Relaxed crystal structures

LaAl2Si2 (P-3m1), relaxed in r2SCAN+rVV10:
{"group": "P-3m1", "cell": {"a": 4.216, "c": 7.027}, "sites": [["La", "1a", 0, 0, 0], ["Si", "2d", "1/3", "2/3", 0.2741], ["Al", "2d", "1/3", "2/3", 0.6345]]}

Tc2Al3 (P-3m1), relaxed in r2SCAN+rVV10:
{"group": "P-3m1", "cell": {"a": 4.32, "c": 5.067}, "sites": [["Al", "1a", 0, 0, 0], ["Tc", "2d", "1/3", "2/3", 0.1047], ["Al", "2d", "1/3", "2/3", 0.6095]]}

Re3B2 (P-3m1), relaxed in r2SCAN+rVV10:
{"group": "P-3m1", "cell": {"a": 2.837, "c": 8.116}, "sites": [["Re", "1a", 0, 0, 0], ["Re", "2d", "1/3", "2/3", 0.2717], ["B", "2d", "1/3", "2/3", 0.5432]]}

Ga (P-3m1), relaxed in r2SCAN+rVV10:
{"group": "P-3m1", "cell": {"a": 2.907, "c": 12.008}, "sites": [["Ga", "1a", 0, 0, 0], ["Ga", "2d", "1/3", "2/3", 0.1972], ["Ga", "2d", "1/3", "2/3", 0.6019]]}

NaSn2P2 (P-3m1), relaxed in r2SCAN+rVV10:
{"group": "P-3m1", "cell": {"a": 3.843, "c": 9.564}, "sites": [["Na", "1a", 0, 0, 0], ["P", "2d", "1/3", "2/3", 0.21], ["Sn", "2d", "1/3", "2/3", 0.652]]}

In3Bi2 (P-3m1), relaxed in r2SCAN+rVV10:
{"group": "P-3m1", "cell": {"a": 5.345, "c": 6.36}, "sites": [["In", "1a", 0, 0, 0], ["Bi", "2d", "1/3", "2/3", 0.251], ["In", "2d", "1/3", "2/3", 0.7382]]}

In3Bi2 (P-3m1), relaxed in r2SCAN+rVV10:
{"group": "P-3m1", "cell": {"a": 4.956, "c": 7.53}, "sites": [["In", "1a", 0, 0, 0], ["Bi", "2d", "1/3", "2/3", 0.2117], ["In", "2d", "1/3", "2/3", 0.63]]}

NaAl2Si2 (P-3m1), relaxed in r2SCAN+rVV10:
{"group": "P-3m1", "cell": {"a": 4.078, "c": 7.35}, "sites": [["Na", "1a", 0, 0, 0], ["Si", "2d", "1/3", "2/3", 0.2687], ["Al", "2d", "1/3", "2/3", 0.6196]]}

Ir2Ga3 (P-3m1), relaxed in r2SCAN+rVV10:
{"group": "P-3m1", "cell": {"a": 4.18, "c": 5.15}, "sites": [["Ga", "1a", 0, 0, 0], ["Ir", "2d", "1/3", "2/3", 0.1533], ["Ga", "2d", "1/3", "2/3", 0.6366]]}

In3Bi2 (P-3m1), relaxed in rev-vdW-DF2:
{"group": "P-3m1", "cell": {"a": 5.05, "c": 7.414}, "sites": [["In", "1a", 0, 0, 0], ["Bi", "2d", "1/3", "2/3", 0.2077], ["In", "2d", "1/3", "2/3", 0.6356]]}

TlIn2Bi2 (P-3m1), relaxed in r2SCAN+rVV10:
{"group": "P-3m1", "cell": {"a": 5.038, "c": 7.544}, "sites": [["Tl", "1a", 0, 0, 0], ["Bi", "2d", "1/3", "2/3", 0.2316], ["In", "2d", "1/3", "2/3", 0.6397]]}
